Relaxed structures from a DFT study of the reaction OH* + MeSO3H → O3SMe* + H2O (surface group's replacement) on hydroxylated monoclinic ZrO2(-111), with 4.5 bridging OH per nm²

They can include metastable forms and reference structures, such as a clean host or a free molecule. Learned potentials proposed many of the starting structures, and made any amorphous part.

A slab (CH16O81SZr36), relaxed in r2SCAN+rVV10 with the first 45 atoms held:
135
Lattice="11.9703 0 0 -4.9808 11.1149 0 0 0 27.5" pbc="T T F"
H 0.136 2.003 6.001
H 6.455 5.707 6.001
H 0.808 9.414 6
H 7.439 2.711 6.131
H 1.79 6.416 6.131
H -3.862 10.115 6.135
O -0.314 2.757 6.399
O 6.005 6.461 6.4
O 0.357 10.167 6.4
O 7.946 3.331 6.665
O 2.297 7.037 6.664
O -3.355 10.739 6.665
O 10.665 0.424 7.316
O 5.014 4.129 7.315
O -0.636 7.834 7.316
O 4.149 0.677 7.63
O 8.146 0.699 7.563
Zr 9.684 2.355 7.648
O -1.501 4.382 7.631
O 2.496 4.404 7.561
Zr 4.033 6.059 7.648
O -3.155 8.109 7.562
O 4.819 8.087 7.63
Zr -1.617 9.764 7.647
Zr 3.741 2.632 8.046
Zr -1.91 6.337 8.046
Zr 4.411 10.042 8.046
Zr 6.226 0.108 8.101
Zr 0.575 3.813 8.1
Zr 6.894 7.518 8.101
O 1.751 2.014 8.175
O 8.07 5.719 8.178
O 2.42 9.424 8.178
Zr 0.501 0.4 8.405
Zr 6.821 4.106 8.405
Zr 1.17 7.811 8.405
O 5.89 2.14 8.743
O 0.24 5.845 8.743
O 6.559 9.55 8.743
O -0.659 2.231 9.026
O 5.661 5.936 9.027
O 0.01 9.641 9.027
O 8.57 3.07 9.241
O 2.919 6.775 9.241
O -2.731 10.48 9.241
O 3.785 2.985 9.998
O -1.848 6.719 9.991
O 4.461 10.424 9.977
O 6.672 0.201 10.314
O 1.039 3.891 10.334
O 7.351 7.59 10.305
O 0.247 0.321 10.541
O 6.562 4.018 10.544
O 0.911 7.721 10.544
Zr 5.553 2.031 10.847
Zr 6.232 9.436 10.838
Zr -0.09 5.74 10.859
O -1.396 4.177 11.03
O 4.922 7.872 11.041
O 4.244 0.458 11.071
Zr -0.278 2.336 11.177
Zr 6.042 6.034 11.167
Zr 2.974 7.244 11.245
Zr 0.392 9.746 11.164
Zr 8.621 3.566 11.256
Zr -2.691 10.945 11.287
O 9.736 1.745 11.396
O 4.078 5.416 11.389
O -1.55 9.137 11.435
Zr 8.428 0.179 11.565
Zr 2.772 3.851 11.609
Zr -2.876 7.57 11.578
O 2.469 9.278 11.845
O 1.776 1.838 11.931
O 8.111 5.585 11.88
O 7.302 2.004 12.111
O 1.65 5.699 12.126
O -4.006 9.394 12.07
O 5.225 10.373 12.397
O 4.553 2.899 12.454
O -1.085 6.623 12.462
O -0.243 2.789 13.211
O 6.073 6.424 13.185
O 0.478 10.21 13.203
O 8.981 3.669 13.394
O 3.339 7.353 13.383
O -2.365 11.012 13.519
O 8.092 0.034 13.665
O 2.421 3.74 13.702
O -3.183 7.458 13.678
Zr 7.83 5.476 14.03
Zr 2.25 9.154 13.966
Zr 1.487 1.75 14.073
Zr 7.793 2.09 14.318
O 6.595 3.866 14.347
Zr 2.102 5.78 14.336
O 0.939 7.611 14.318
Zr 5.244 10.655 14.346
Zr 4.591 3.248 14.398
Zr -1.062 7.013 14.413
Zr -3.598 9.395 14.405
O 0.274 0.124 14.485
O 6.348 8.82 14.515
O 5.858 1.451 14.829
O 9.822 1.522 14.759
Zr -1.357 3.565 14.799
O 4.175 5.191 14.787
Zr 4.967 7.235 14.769
Zr -0.611 10.985 14.761
O 0.172 5.225 14.853
O -1.482 9.013 14.942
O 3.308 1.735 15.094
O -2.324 5.489 15.106
O 3.971 9.185 15.139
O 6.756 6.374 15.744
O 0.363 2.612 15.774
O 1.237 9.952 15.769
O 8.706 3.15 16.033
O 3.031 6.83 16.023
H 7.317 7.06 16.147
H 1.744 10.658 16.19
H 0.871 3.17 16.369
H 8.257 3.896 16.448
H 2.603 7.589 16.434
O -3.746 9.023 16.416
H 7.347 9.203 16.766
H 0.667 9.258 16.807
O -1.008 10.998 16.997
O 0.112 8.94 17.68
H -2.644 9.099 18.129
S -0.604 10.209 18.178
C -2.049 9.566 18.918
O 0.178 10.931 19.131
H -2.576 10.411 19.357
H -1.735 8.868 19.691

A slab (CH16O81SZr36), relaxed in r2SCAN+rVV10 with the first 45 atoms held:
135
Lattice="11.9703 0 0 -4.9808 11.1149 0 0 0 27.5" pbc="T T F"
H 0.136 2.003 6.001
H 6.455 5.707 6.001
H 0.808 9.414 6
H 7.439 2.711 6.131
H 1.79 6.416 6.131
H -3.862 10.115 6.135
O -0.314 2.757 6.399
O 6.005 6.461 6.4
O 0.357 10.167 6.4
O 7.946 3.331 6.665
O 2.297 7.037 6.664
O -3.355 10.739 6.665
O 10.665 0.424 7.316
O 5.014 4.129 7.315
O -0.636 7.834 7.316
O 4.149 0.677 7.63
O 8.146 0.699 7.563
Zr 9.684 2.355 7.648
O -1.501 4.382 7.631
O 2.496 4.404 7.561
Zr 4.033 6.059 7.648
O -3.155 8.109 7.562
O 4.819 8.087 7.63
Zr -1.617 9.764 7.647
Zr 3.741 2.632 8.046
Zr -1.91 6.337 8.046
Zr 4.411 10.042 8.046
Zr 6.226 0.108 8.101
Zr 0.575 3.813 8.1
Zr 6.894 7.518 8.101
O 1.751 2.014 8.175
O 8.07 5.719 8.178
O 2.42 9.424 8.178
Zr 0.501 0.4 8.405
Zr 6.821 4.106 8.405
Zr 1.17 7.811 8.405
O 5.89 2.14 8.743
O 0.24 5.845 8.743
O 6.559 9.55 8.743
O -0.659 2.231 9.026
O 5.661 5.936 9.027
O 0.01 9.641 9.027
O 8.57 3.07 9.241
O 2.919 6.775 9.241
O -2.731 10.48 9.241
O 3.787 2.99 9.997
O -1.847 6.716 9.989
O 4.464 10.418 9.982
O 6.674 0.201 10.313
O 1.036 3.89 10.33
O 7.354 7.602 10.312
O 0.251 0.318 10.543
O 6.559 4.016 10.543
O 0.908 7.719 10.545
Zr 5.556 2.032 10.847
Zr 6.225 9.441 10.842
Zr -0.09 5.737 10.86
O -1.397 4.173 11.032
O 4.922 7.875 11.04
O 4.245 0.461 11.055
Zr -0.281 2.335 11.178
Zr 6.038 6.035 11.166
Zr 0.399 9.742 11.16
Zr 8.619 3.562 11.257
Zr 2.97 7.251 11.254
Zr -2.679 10.959 11.28
O 9.734 1.743 11.393
O 4.078 5.419 11.393
O -1.554 9.138 11.436
Zr 8.427 0.172 11.575
Zr 2.771 3.853 11.605
Zr -2.871 7.56 11.571
O 2.47 9.281 11.85
O 1.772 1.848 11.926
O 8.104 5.581 11.876
O 7.301 2.002 12.112
O 1.648 5.693 12.119
O -4 9.402 12.101
O 5.24 10.385 12.409
O 4.546 2.896 12.455
O -1.106 6.607 12.462
O -0.245 2.78 13.217
O 6.064 6.423 13.181
O 0.479 10.222 13.178
O 8.976 3.666 13.396
O 3.335 7.356 13.386
O -2.372 11.037 13.494
O 8.098 0.037 13.667
O 2.421 3.738 13.706
O -3.197 7.45 13.67
Zr 7.819 5.473 14.028
Zr 2.228 9.169 14.003
Zr 1.493 1.757 14.077
O 0.907 7.599 14.23
Zr 7.792 2.088 14.321
O 6.587 3.871 14.344
Zr 2.078 5.786 14.33
Zr -3.606 9.413 14.308
Zr 4.581 3.258 14.399
Zr -1.082 7.023 14.413
Zr 5.248 10.652 14.368
O 0.293 0.113 14.529
O 6.368 8.814 14.483
O 5.846 1.48 14.808
O 9.825 1.521 14.766
Zr -1.361 3.567 14.802
O 4.162 5.202 14.806
Zr 4.954 7.236 14.761
Zr -0.566 10.995 14.753
O 0.153 5.233 14.852
O -1.555 9.042 14.915
O 3.303 1.731 15.131
O -2.339 5.491 15.107
O 3.982 9.186 15.147
O 6.725 6.359 15.744
O 1.154 9.924 15.697
O 0.362 2.62 15.769
O 8.698 3.151 16.035
O 2.96 6.851 16.011
H 7.253 7.079 16.13
H 0.858 3.134 16.412
H 8.251 3.905 16.435
H 2.505 7.602 16.409
H 1.599 10.457 16.362
O -3.859 8.79 16.452
O -0.861 10.971 17.004
H -0.857 10.041 17.314
H 3.271 0.186 17.353
S -3.225 9.103 17.78
O -1.884 8.551 17.891
O -3.334 10.522 18.069
H 7.747 7.171 18.674
C 7.72 8.23 18.924
H 6.708 8.622 18.851
H 8.126 8.397 19.919

A slab (CH16O81SZr36), relaxed in r2SCAN+rVV10 with the first 45 atoms held:
135
Lattice="11.9703 0 0 -4.9808 11.1149 0 0 0 27.5" pbc="T T F"
H 0.136 2.003 6.001
H 6.455 5.707 6.001
H 0.808 9.414 6
H 7.439 2.711 6.131
H 1.79 6.416 6.131
H -3.862 10.115 6.135
O -0.314 2.757 6.399
O 6.005 6.461 6.4
O 0.357 10.167 6.4
O 7.946 3.331 6.665
O 2.297 7.037 6.664
O -3.355 10.739 6.665
O 10.665 0.424 7.316
O 5.014 4.129 7.315
O -0.636 7.834 7.316
O 4.149 0.677 7.63
O 8.146 0.699 7.563
Zr 9.684 2.355 7.648
O -1.501 4.382 7.631
O 2.496 4.404 7.561
Zr 4.033 6.059 7.648
O -3.155 8.109 7.562
O 4.819 8.087 7.63
Zr -1.617 9.764 7.647
Zr 3.741 2.632 8.046
Zr -1.91 6.337 8.046
Zr 4.411 10.042 8.046
Zr 6.226 0.108 8.101
Zr 0.575 3.813 8.1
Zr 6.894 7.518 8.101
O 1.751 2.014 8.175
O 8.07 5.719 8.178
O 2.42 9.424 8.178
Zr 0.501 0.4 8.405
Zr 6.821 4.106 8.405
Zr 1.17 7.811 8.405
O 5.89 2.14 8.743
O 0.24 5.845 8.743
O 6.559 9.55 8.743
O -0.659 2.231 9.026
O 5.661 5.936 9.027
O 0.01 9.641 9.027
O 8.57 3.07 9.241
O 2.919 6.775 9.241
O -2.731 10.48 9.241
O 3.799 3.012 9.986
O -1.854 6.722 9.993
O 4.469 10.422 9.989
O 6.687 0.195 10.318
O 1.029 3.905 10.314
O 7.362 7.607 10.326
O 0.24 0.312 10.544
O 6.562 4.019 10.547
O 0.91 7.727 10.546
Zr 5.564 2.029 10.845
Zr 6.234 9.438 10.846
Zr -0.099 5.743 10.856
O 4.246 0.464 11.008
O -1.41 4.168 11.009
O 4.921 7.872 11.008
Zr -0.286 2.344 11.162
Zr 6.042 6.046 11.174
Zr 0.386 9.75 11.175
Zr 8.616 3.556 11.265
Zr 2.973 7.258 11.253
Zr -2.682 10.971 11.253
O 9.74 1.725 11.418
O 4.096 5.429 11.416
O -1.557 9.141 11.422
Zr 8.427 0.16 11.586
Zr 2.772 3.864 11.574
Zr -2.863 7.561 11.607
O 1.765 1.885 11.87
O 8.094 5.576 11.892
O 2.458 9.282 11.874
O 7.3 1.99 12.117
O 1.659 5.699 12.097
O -3.991 9.407 12.12
O 4.535 2.875 12.44
O 5.212 10.29 12.444
O -1.123 6.569 12.465
O -0.234 2.839 13.193
O 6.091 6.529 13.204
O 0.481 10.274 13.197
O 2.663 0.004 13.379
O 8.985 3.655 13.4
O 3.366 7.375 13.385
O 8.097 0.038 13.694
O 2.438 3.76 13.674
O -3.225 7.442 13.715
Zr 1.509 1.797 14.016
Zr 7.846 5.478 14.034
Zr 2.219 9.168 13.993
O 0.937 7.588 14.137
O 0.267 0.181 14.269
Zr 7.757 2.073 14.338
O 6.582 3.866 14.27
Zr 2.103 5.794 14.299
Zr -3.544 9.5 14.309
Zr 4.593 3.269 14.376
Zr -1.053 6.98 14.431
Zr 5.266 10.667 14.385
O -1.47 8.975 14.631
Zr -0.71 10.994 14.736
O 9.835 1.515 14.791
Zr -1.36 3.538 14.784
O 4.181 5.221 14.783
Zr 4.972 7.243 14.793
O 5.828 1.461 14.861
O 0.207 5.196 14.861
O 6.503 8.9 14.859
O 3.304 1.787 15.119
O -2.323 5.453 15.13
O 3.982 9.17 15.124
O 0.38 2.573 15.766
O 6.705 6.257 15.769
O 0.923 9.802 15.821
O 8.644 3.128 16.034
O 2.972 6.84 16.015
O -2.603 10.526 16.01
H 0.902 3.203 16.274
H 7.215 6.849 16.332
H 0.251 8.623 16.334
H 8.186 3.873 16.441
H 1.935 0.14 16.458
H 2.579 7.549 16.54
H 1.403 10.198 16.559
O -0.245 7.738 16.671
H 1.377 5.569 17.52
H -0.375 5.223 17.787
C 0.51 5.74 18.156
S 0.169 7.469 18.176
O 1.394 8.199 18.387
O -0.954 7.704 19.024
H 0.715 5.46 19.188

A slab (CH16O81SZr36), relaxed in r2SCAN+rVV10 with the first 45 atoms held:
135
Lattice="11.9703 0 0 -4.9808 11.1149 0 0 0 27.5" pbc="T T F"
H 0.136 2.003 6.001
H 6.455 5.707 6.001
H 0.808 9.414 6
H 7.439 2.71 6.131
H 1.79 6.416 6.131
H -3.862 10.115 6.135
O -0.314 2.757 6.399
O 6.005 6.461 6.4
O 0.357 10.167 6.4
O 7.946 3.331 6.665
O 2.297 7.037 6.664
O -3.355 10.739 6.665
O 10.665 0.424 7.316
O 5.014 4.129 7.315
O -0.636 7.834 7.316
O 4.15 0.677 7.63
O 8.146 0.699 7.563
Zr 9.684 2.355 7.648
O -1.501 4.382 7.631
O 2.496 4.404 7.561
Zr 4.033 6.059 7.648
O -3.154 8.109 7.562
O 4.819 8.087 7.63
Zr -1.617 9.764 7.648
Zr 3.741 2.632 8.046
Zr -1.91 6.337 8.046
Zr 4.411 10.042 8.046
Zr 6.226 0.108 8.101
Zr 0.575 3.813 8.1
Zr 6.894 7.518 8.101
O 1.75 2.014 8.175
O 8.07 5.719 8.178
O 2.42 9.424 8.178
Zr 0.501 0.4 8.405
Zr 6.821 4.106 8.405
Zr 1.17 7.811 8.405
O 5.89 2.14 8.743
O 0.24 5.845 8.743
O 6.559 9.55 8.743
O -0.659 2.231 9.026
O 5.661 5.936 9.027
O 0.01 9.641 9.027
O 8.57 3.07 9.241
O 2.919 6.775 9.241
O -2.731 10.48 9.24
O 3.794 3.007 9.988
O -1.856 6.72 9.998
O 4.469 10.416 9.988
O 6.684 0.19 10.316
O 1.029 3.91 10.323
O 7.366 7.607 10.33
O 0.239 0.309 10.544
O 6.563 4.019 10.548
O 0.911 7.729 10.545
Zr 5.562 2.029 10.843
Zr 6.238 9.432 10.846
Zr -0.107 5.753 10.875
O 4.247 0.463 11.021
O -1.409 4.171 11.025
O 4.921 7.87 11.011
Zr -0.283 2.345 11.162
Zr 6.047 6.049 11.172
Zr 2.975 7.243 11.243
Zr 0.383 9.75 11.172
Zr -2.688 10.972 11.248
Zr 8.617 3.551 11.264
O 9.739 1.72 11.406
O 4.097 5.424 11.404
O -1.561 9.151 11.416
Zr 8.431 0.16 11.578
Zr 2.768 3.867 11.583
Zr -2.845 7.559 11.627
O 1.763 1.884 11.87
O 8.104 5.575 11.893
O 2.462 9.271 11.864
O 7.295 1.98 12.111
O 1.658 5.711 12.114
O -3.99 9.404 12.129
O 4.534 2.866 12.442
O 5.21 10.284 12.442
O -1.092 6.618 12.481
O -0.247 2.809 13.192
O 6.092 6.53 13.194
O 0.483 10.229 13.216
O 2.649 0.006 13.377
O 8.973 3.626 13.389
O 3.339 7.365 13.382
O 8.089 0.026 13.688
O 2.429 3.75 13.678
O -3.22 7.445 13.738
Zr 1.491 1.808 14.021
Zr 7.835 5.462 14.021
Zr 2.243 9.146 13.956
O 0.261 0.174 14.271
Zr 7.765 2.064 14.329
O 6.582 3.846 14.28
Zr 2.107 5.786 14.338
Zr -3.557 9.493 14.318
Zr 4.594 3.252 14.376
O 0.96 7.618 14.378
Zr 5.265 10.662 14.382
Zr -1.063 6.974 14.512
O 4.203 5.201 14.714
O -1.469 9 14.665
Zr -0.761 10.987 14.712
O 9.826 1.498 14.79
Zr -1.361 3.544 14.784
O 0.18 5.17 14.766
Zr 4.971 7.232 14.8
O 5.837 1.426 14.887
O 6.501 8.894 14.881
O 3.296 1.778 15.118
O -2.353 5.414 15.084
O 3.979 9.162 15.116
O 0.374 2.584 15.766
O 6.699 6.248 15.767
O 1.048 10.013 15.932
O 8.639 3.107 16.037
O 3.1 6.783 16.014
O -2.632 10.542 16.025
H 0.848 3.203 16.333
H 7.221 6.863 16.294
H 1.516 10.763 16.325
H 1.897 0.174 16.434
H 8.184 3.859 16.431
H 2.627 7.428 16.558
H 0.992 9.252 16.644
O -0.91 7.208 16.752
O 1.123 8.196 17.641
S 0.127 7.101 17.798
O 0.725 5.8 17.92
H -1.203 8.444 19.2
C -0.732 7.468 19.297
H -1.479 6.692 19.449
H -0.006 7.465 20.107

A slab (CH14O80SZr36), relaxed in r2SCAN+rVV10 with the first 45 atoms held:
132
Lattice="11.9703 0 0 -4.9808 11.1149 0 0 0 27.5" pbc="T T F"
H 0.136 2.003 6.001
H 6.455 5.707 6.001
H 0.808 9.414 6
H 7.439 2.711 6.131
H 1.79 6.416 6.131
H -3.862 10.115 6.135
O -0.314 2.757 6.399
O 6.005 6.461 6.4
O 0.357 10.167 6.4
O 7.946 3.331 6.665
O 2.297 7.037 6.664
O -3.355 10.739 6.665
O 10.665 0.424 7.316
O 5.014 4.129 7.315
O -0.636 7.834 7.316
O 4.149 0.677 7.63
O 8.146 0.699 7.563
Zr 9.684 2.355 7.648
O -1.501 4.382 7.631
O 2.496 4.404 7.561
Zr 4.033 6.059 7.648
O -3.155 8.109 7.562
O 4.819 8.087 7.63
Zr -1.617 9.764 7.647
Zr 3.741 2.632 8.046
Zr -1.91 6.337 8.046
Zr 4.411 10.042 8.046
Zr 6.226 0.108 8.101
Zr 0.575 3.813 8.1
Zr 6.894 7.518 8.101
O 1.751 2.014 8.175
O 8.07 5.719 8.178
O 2.42 9.424 8.178
Zr 0.501 0.4 8.405
Zr 6.821 4.106 8.405
Zr 1.17 7.811 8.405
O 5.89 2.14 8.743
O 0.24 5.845 8.743
O 6.559 9.55 8.743
O -0.659 2.231 9.026
O 5.661 5.936 9.027
O 0.01 9.641 9.027
O 8.57 3.07 9.241
O 2.919 6.775 9.241
O -2.731 10.48 9.241
O 3.791 3.002 9.994
O -1.848 6.716 9.993
O 4.465 10.413 9.986
O 6.68 0.198 10.313
O 1.034 3.901 10.326
O 7.358 7.602 10.319
O 0.249 0.316 10.543
O 6.558 4.014 10.544
O 0.908 7.719 10.548
Zr 5.56 2.033 10.849
Zr 6.223 9.435 10.834
Zr -0.095 5.739 10.872
O 4.242 0.467 11.026
O -1.404 4.171 11.027
O 4.919 7.873 11.035
Zr -0.28 2.341 11.17
Zr 6.04 6.037 11.17
Zr 0.393 9.743 11.155
Zr 8.618 3.553 11.26
Zr 2.969 7.245 11.259
Zr -2.677 10.976 11.265
O 9.737 1.731 11.4
O 4.084 5.42 11.4
O -1.56 9.149 11.425
Zr 8.426 0.165 11.58
Zr 2.771 3.854 11.6
Zr -2.853 7.548 11.588
O 1.768 1.875 11.898
O 8.1 5.57 11.879
O 2.468 9.275 11.859
O 7.3 1.993 12.115
O 1.651 5.689 12.124
O -4.003 9.4 12.102
O 5.253 10.357 12.426
O 4.543 2.883 12.459
O -1.112 6.598 12.477
O -0.236 2.797 13.203
O 6.065 6.456 13.188
O 0.502 10.288 13.156
O 8.982 3.644 13.397
O 3.334 7.35 13.394
O -2.405 11.108 13.452
O 8.114 0.038 13.674
O 2.432 3.732 13.712
O -3.235 7.427 13.686
Zr 7.828 5.466 14.026
Zr 2.222 9.168 14.002
Zr 1.506 1.787 14.066
Zr -3.608 9.439 14.225
Zr 7.793 2.08 14.334
O 6.585 3.864 14.32
Zr 2.077 5.777 14.346
O 0.913 7.597 14.254
Zr 4.59 3.25 14.405
Zr 5.25 10.648 14.38
Zr -1.082 7.017 14.463
O 0.298 0.134 14.565
O 6.408 8.83 14.635
O -1.526 9.069 14.557
Zr -0.575 10.985 14.734
O 9.836 1.503 14.816
Zr -1.352 3.573 14.788
O 0.154 5.198 14.812
O 4.172 5.198 14.812
Zr 4.954 7.226 14.774
O 5.862 1.48 14.853
O 3.332 1.705 15.127
O -2.348 5.468 15.101
O 3.975 9.177 15.14
O 1.135 9.953 15.692
O 0.346 2.612 15.784
O 6.725 6.322 15.76
O 8.684 3.146 16.044
O 2.968 6.841 16.022
H 7.261 7.006 16.183
H 0.081 1.837 16.292
H 1.601 10.479 16.346
H 8.235 3.907 16.429
H 2.501 7.588 16.413
O -3.399 9.011 16.475
O -1.274 7.821 16.83
O -1.375 10.332 16.849
S -2.044 9.037 17.101
C -2.35 9.027 18.834
H -2.893 8.115 19.072
H -2.934 9.91 19.081
H -1.387 9.045 19.339

A slab (CH14O80SZr36), relaxed in r2SCAN+rVV10 with the first 45 atoms held:
132
Lattice="11.9703 0 0 -4.9808 11.1149 0 0 0 27.5" pbc="T T F"
H 0.136 2.003 6.001
H 6.455 5.707 6.001
H 0.808 9.414 6
H 7.439 2.711 6.131
H 1.79 6.416 6.131
H -3.862 10.115 6.135
O -0.314 2.757 6.399
O 6.005 6.461 6.4
O 0.357 10.167 6.4
O 7.946 3.331 6.665
O 2.297 7.037 6.664
O -3.355 10.739 6.665
O 10.665 0.424 7.316
O 5.014 4.129 7.315
O -0.636 7.834 7.316
O 4.149 0.677 7.63
O 8.146 0.699 7.563
Zr 9.684 2.355 7.648
O -1.501 4.382 7.631
O 2.496 4.404 7.561
Zr 4.033 6.059 7.648
O -3.155 8.109 7.562
O 4.819 8.087 7.63
Zr -1.617 9.764 7.647
Zr 3.741 2.632 8.046
Zr -1.91 6.337 8.046
Zr 4.411 10.042 8.046
Zr 6.226 0.108 8.101
Zr 0.575 3.813 8.1
Zr 6.894 7.518 8.101
O 1.751 2.014 8.175
O 8.07 5.719 8.178
O 2.42 9.424 8.178
Zr 0.501 0.4 8.405
Zr 6.821 4.106 8.405
Zr 1.17 7.811 8.405
O 5.89 2.14 8.743
O 0.24 5.845 8.743
O 6.559 9.55 8.743
O -0.659 2.231 9.026
O 5.661 5.936 9.027
O 0.01 9.641 9.027
O 8.57 3.07 9.241
O 2.919 6.775 9.241
O -2.731 10.48 9.241
O 3.79 3.003 9.992
O -1.847 6.712 9.995
O 4.465 10.414 9.987
O 6.681 0.197 10.311
O 1.033 3.902 10.327
O 7.359 7.603 10.32
O 0.248 0.314 10.543
O 6.557 4.013 10.544
O 0.908 7.72 10.547
Zr 5.56 2.032 10.846
Zr 6.222 9.437 10.837
Zr -0.093 5.738 10.869
O 4.24 0.467 11.019
O -1.402 4.169 11.032
O 4.92 7.873 11.032
Zr -0.282 2.339 11.174
Zr 6.04 6.036 11.168
Zr 0.395 9.745 11.154
Zr 8.617 3.55 11.261
Zr 2.969 7.251 11.259
Zr -2.675 10.976 11.264
O 9.737 1.728 11.399
O 4.082 5.423 11.402
O -1.558 9.146 11.425
Zr 8.425 0.163 11.584
Zr 2.769 3.856 11.598
Zr -2.853 7.547 11.586
O 1.766 1.872 11.9
O 8.102 5.569 11.875
O 2.466 9.276 11.861
O 7.3 1.992 12.112
O 1.648 5.696 12.128
O -3.999 9.399 12.101
O 4.537 2.886 12.449
O 5.244 10.347 12.431
O -1.1 6.598 12.482
O 0.51 10.301 13.147
O -0.244 2.789 13.213
O 6.07 6.458 13.185
O 8.974 3.644 13.396
O 3.326 7.36 13.396
O -2.38 11.106 13.454
O 8.11 0.038 13.679
O 2.426 3.739 13.706
O -3.234 7.421 13.681
Zr 7.829 5.461 14.023
Zr 2.221 9.184 14.012
Zr 1.499 1.776 14.067
Zr -3.603 9.433 14.22
Zr 7.785 2.079 14.336
O 6.581 3.866 14.329
Zr 2.092 5.787 14.338
O 0.923 7.6 14.299
Zr 4.581 3.252 14.392
Zr 5.253 10.655 14.387
O 0.294 0.13 14.489
Zr -1.076 7.009 14.458
O -1.522 9.056 14.567
O 6.421 8.832 14.65
Zr -0.578 11.005 14.721
O 5.836 1.479 14.785
O 9.835 1.514 14.79
Zr -1.359 3.553 14.801
O 4.171 5.201 14.794
Zr 4.964 7.232 14.773
O 0.176 5.211 14.87
O 3.311 1.733 15.144
O -2.337 5.459 15.098
O 3.985 9.167 15.129
O 1.105 9.982 15.694
O 0.366 2.611 15.784
O 6.73 6.319 15.758
O 8.68 3.143 16.04
O 3.02 6.833 16.038
H 7.264 7.004 16.182
H 0.875 3.222 16.327
H 0.79 9.328 16.327
H 8.228 3.9 16.43
H 2.61 7.602 16.446
O -3.386 8.987 16.476
O -1.391 10.366 16.842
O -1.217 7.879 16.885
S -2.046 9.068 17.119
C -2.382 9.1 18.845
H -3.006 9.967 19.048
H -2.896 8.177 19.102
H -1.432 9.173 19.37

A slab (CH14O80SZr36), relaxed in r2SCAN+rVV10 with the first 45 atoms held:
132
Lattice="11.9703 0 0 -4.9808 11.1149 0 0 0 27.5" pbc="T T F"
H 0.136 2.003 6.001
H 6.455 5.707 6.001
H 0.808 9.414 6
H 7.439 2.711 6.131
H 1.79 6.416 6.131
H -3.862 10.115 6.135
O -0.314 2.757 6.399
O 6.005 6.461 6.4
O 0.357 10.167 6.4
O 7.946 3.331 6.665
O 2.297 7.037 6.664
O -3.355 10.739 6.665
O 10.665 0.424 7.316
O 5.014 4.129 7.315
O -0.636 7.834 7.316
O 4.149 0.677 7.63
O 8.146 0.699 7.563
Zr 9.684 2.355 7.648
O -1.501 4.382 7.631
O 2.496 4.404 7.561
Zr 4.033 6.059 7.648
O -3.155 8.109 7.562
O 4.819 8.087 7.63
Zr -1.617 9.764 7.647
Zr 3.741 2.632 8.046
Zr -1.91 6.337 8.046
Zr 4.411 10.042 8.046
Zr 6.226 0.108 8.101
Zr 0.575 3.813 8.1
Zr 6.894 7.518 8.101
O 1.751 2.014 8.175
O 8.07 5.719 8.178
O 2.42 9.424 8.178
Zr 0.501 0.4 8.405
Zr 6.821 4.106 8.405
Zr 1.17 7.811 8.405
O 5.89 2.14 8.743
O 0.24 5.845 8.743
O 6.559 9.55 8.743
O -0.659 2.231 9.026
O 5.661 5.936 9.027
O 0.01 9.641 9.027
O 8.57 3.07 9.241
O 2.919 6.775 9.241
O -2.731 10.48 9.241
O 3.791 3.003 9.993
O -1.847 6.715 9.994
O 4.467 10.416 9.985
O 6.679 0.199 10.311
O 1.033 3.9 10.327
O 7.36 7.603 10.319
O 0.249 0.316 10.544
O 6.557 4.014 10.544
O 0.908 7.72 10.547
Zr 5.559 2.033 10.847
Zr 6.224 9.436 10.835
Zr -0.096 5.74 10.871
O 4.241 0.467 11.021
O -1.403 4.169 11.026
O 4.92 7.873 11.027
Zr -0.281 2.34 11.172
Zr 6.04 6.038 11.169
Zr 0.394 9.744 11.155
Zr 8.618 3.554 11.259
Zr 2.97 7.249 11.257
Zr -2.675 10.976 11.266
O 9.737 1.73 11.401
O 4.085 5.421 11.404
O -1.558 9.147 11.426
Zr 8.426 0.165 11.578
Zr 2.771 3.855 11.599
Zr -2.851 7.547 11.589
O 1.766 1.874 11.901
O 8.1 5.572 11.877
O 2.468 9.278 11.855
O 7.299 1.993 12.111
O 1.651 5.693 12.122
O -3.999 9.399 12.1
O 5.242 10.346 12.427
O 4.539 2.88 12.457
O -1.111 6.591 12.482
O -0.242 2.797 13.211
O 6.068 6.465 13.187
O 0.505 10.296 13.155
O 8.977 3.647 13.392
O 3.344 7.359 13.391
O -2.382 11.108 13.454
O 8.111 0.042 13.673
O 2.432 3.741 13.711
O -3.234 7.427 13.688
Zr 7.832 5.466 14.023
Zr 2.228 9.175 14
Zr 1.503 1.778 14.065
O 0.914 7.605 14.228
Zr -3.606 9.439 14.222
Zr 7.786 2.084 14.325
O 6.579 3.87 14.309
Zr 2.084 5.791 14.334
Zr 4.585 3.257 14.4
Zr 5.252 10.66 14.38
O 0.29 0.138 14.481
Zr -1.074 7.02 14.468
O 6.413 8.837 14.647
O -1.521 9.066 14.559
Zr -0.575 10.99 14.733
O 5.852 1.487 14.848
O 9.831 1.518 14.794
Zr -1.358 3.557 14.799
O 4.171 5.205 14.818
Zr 4.96 7.234 14.773
O 0.178 5.221 14.878
O 3.32 1.721 15.139
O -2.336 5.456 15.092
O 3.979 9.182 15.138
O 1.137 9.953 15.688
O 0.37 2.617 15.781
O 6.73 6.321 15.759
O 8.668 3.145 16.038
O 2.961 6.85 16.02
H 7.264 7.008 16.18
H 0.875 3.236 16.318
H 8.217 3.904 16.426
H 2.493 7.598 16.408
H 1.6 10.467 16.354
O -3.397 9.025 16.469
O -1.279 7.827 16.838
O -1.368 10.338 16.846
S -2.045 9.048 17.101
C -2.36 9.051 18.832
H -2.903 8.14 19.074
H -2.948 9.934 19.066
H -1.4 9.075 19.343
